Relaxed structures: Fm-3m HoTe(100) on P6222 CrSi2(10-10)

3 cells of HoTe(100) on 2 of CrSi2(10-10), with [011] along [1-210]; the film is strained by +1.3% and −2.3% in the plane and +0.3% along its normal. The learned potential PET-MAD placed the film on the substrate, for up to three pairs of terminations. DFT then relaxed up to 6 Å on each side of the interface, with the rest of the substrate held and the rest of the film rigid, and the same atoms of each slab alone.

The interface (36 Cr, 12 Ho, 72 Si and 12 Te atoms), relaxed in r2SCAN+rVV10:
132
Lattice="4.3608 0 0 0 12.6202 0 0 0 48" pbc="T T F"
Cr 1.11 0.028 6.797
Cr 1.11 6.338 6.797
Si 2.146 2.088 7.204
Si 2.146 8.398 7.204
Si 3.314 0.008 7.743
Si 0.892 4.188 7.703
Si 3.314 6.318 7.743
Si 0.892 10.498 7.703
Cr 4.338 2.137 8.559
Cr 4.338 8.447 8.559
Si 1.125 6.266 9.102
Si 1.125 12.576 9.102
Si 3.241 4.228 9.177
Si 3.241 10.538 9.177
Si 2.171 2.101 9.717
Si 2.171 8.411 9.717
Cr 3.277 6.309 10.432
Cr 3.277 12.619 10.432
Cr 1.088 4.21 10.45
Cr 1.088 10.52 10.45
Si 4.356 2.105 11.027
Si 4.356 8.415 11.027
Si 1.084 0.006 11.651
Si 3.279 4.206 11.673
Si 1.084 6.316 11.651
Si 3.279 10.516 11.673
Cr 2.18 2.103 12.301
Cr 2.18 8.414 12.301
Si 3.274 0 12.929
Si 1.087 4.207 12.929
Si 3.274 6.31 12.929
Si 1.087 10.517 12.929
Si 0 2.103 13.556
Si 0 8.414 13.556
Cr 1.09 0 14.19
Cr 3.271 4.207 14.19
Cr 1.09 6.31 14.19
Cr 3.271 10.517 14.19
Si 2.18 2.103 14.823
Si 2.18 8.414 14.823
Si 3.267 0 15.45
Si 1.093 4.207 15.45
Si 3.267 6.31 15.45
Si 1.093 10.517 15.45
Cr 0 2.103 16.078
Cr 0 8.414 16.078
Si 1.093 0 16.705
Si 3.267 4.207 16.705
Si 1.093 6.31 16.705
Si 3.267 10.517 16.705
Si 2.18 2.103 17.333
Si 2.18 8.414 17.333
Cr 3.271 0 17.966
Cr 1.09 4.207 17.966
Cr 3.271 6.31 17.966
Cr 1.09 10.517 17.966
Si 0 2.103 18.599
Si 0 8.414 18.599
Si 1.087 0 19.227
Si 3.274 4.207 19.227
Si 1.087 6.31 19.227
Si 3.274 10.517 19.227
Cr 2.18 2.103 19.854
Cr 2.18 8.414 19.854
Si 3.274 0 20.482
Si 1.087 4.207 20.482
Si 3.274 6.31 20.482
Si 1.087 10.517 20.482
Si 0 2.103 21.109
Si 0 8.414 21.109
Cr 1.09 0 21.742
Cr 3.271 4.207 21.742
Cr 1.09 6.31 21.742
Cr 3.271 10.517 21.742
Si 2.18 2.103 22.376
Si 2.18 8.414 22.376
Si 3.267 0 23.003
Si 1.093 4.207 23.003
Si 3.267 6.31 23.003
Si 1.093 10.517 23.003
Cr 0.008 2.108 23.626
Cr 4.358 8.412 23.62
Si 1.099 0.002 24.278
Si 3.274 4.202 24.26
Si 1.089 6.306 24.257
Si 3.266 10.514 24.265
Si 2.196 2.105 24.898
Si 2.168 8.406 24.886
Cr 3.287 0.002 25.507
Cr 1.101 4.214 25.521
Cr 3.257 6.292 25.501
Cr 1.089 10.505 25.514
Si 4.345 8.399 26.143
Si 0.029 2.097 26.156
Si 3.304 4.184 26.819
Si 1.028 6.268 26.764
Si 3.272 10.517 26.786
Si 1.122 12.605 26.832
Cr 2.193 2.13 27.351
Cr 2.115 8.345 27.389
Si 3.152 6.246 28.045
Si 3.359 0.003 28.083
Si 1.097 10.454 28.149
Si 1.173 4.247 28.348
Si 4.339 2.183 28.579
Si 4.175 8.422 28.595
Cr 3.245 10.473 29.146
Cr 3.313 4.253 29.291
Ho 1.251 0.043 29.95
Ho 1.506 8.836 30.712
Ho 1.117 4.223 31.297
Te 3.365 6.343 31.318
Te 3.251 2.14 31.417
Te 3.611 10.893 31.648
Ho 3.388 2.163 34.435
Ho 3.393 6.362 34.383
Ho 3.394 10.577 34.509
Te 1.207 4.269 34.58
Te 1.221 8.463 34.565
Te 1.214 0.074 34.784
Te 3.405 2.178 37.451
Te 3.405 6.385 37.451
Te 3.405 10.592 37.451
Ho 1.224 0.072 38.041
Ho 1.224 4.279 38.041
Ho 1.224 8.486 38.041
Ho 3.404 2.179 40.425
Ho 3.404 6.386 40.425
Ho 3.404 10.592 40.425
Te 1.224 0.076 41.151
Te 1.224 4.283 41.151
Te 1.224 8.489 41.151

The strained slab of Fm-3m HoTe(100) alone (12 Ho and 12 Te atoms), relaxed in r2SCAN+rVV10:
24
Lattice="4.3608 0 0 0 12.6202 0 0 0 24" pbc="T T F"
Te 3.469 2.164 6.998
Te 3.469 6.371 6.996
Te 3.469 10.578 6.993
Ho 1.288 0.059 7.745
Ho 1.288 4.268 7.744
Ho 1.288 8.475 7.744
Ho 3.467 2.162 10.086
Ho 3.467 6.371 10.084
Ho 3.467 10.576 10.082
Te 1.286 0.058 10.733
Te 1.286 4.266 10.732
Te 1.286 8.474 10.733
Te 3.463 2.165 13.354
Te 3.463 6.372 13.354
Te 3.463 10.579 13.354
Ho 1.282 0.059 13.943
Ho 1.282 4.266 13.943
Ho 1.282 8.473 13.943
Ho 3.463 2.166 16.328
Ho 3.463 6.373 16.328
Ho 3.463 10.58 16.328
Te 1.282 0.063 17.054
Te 1.282 4.27 17.054
Te 1.282 8.477 17.054
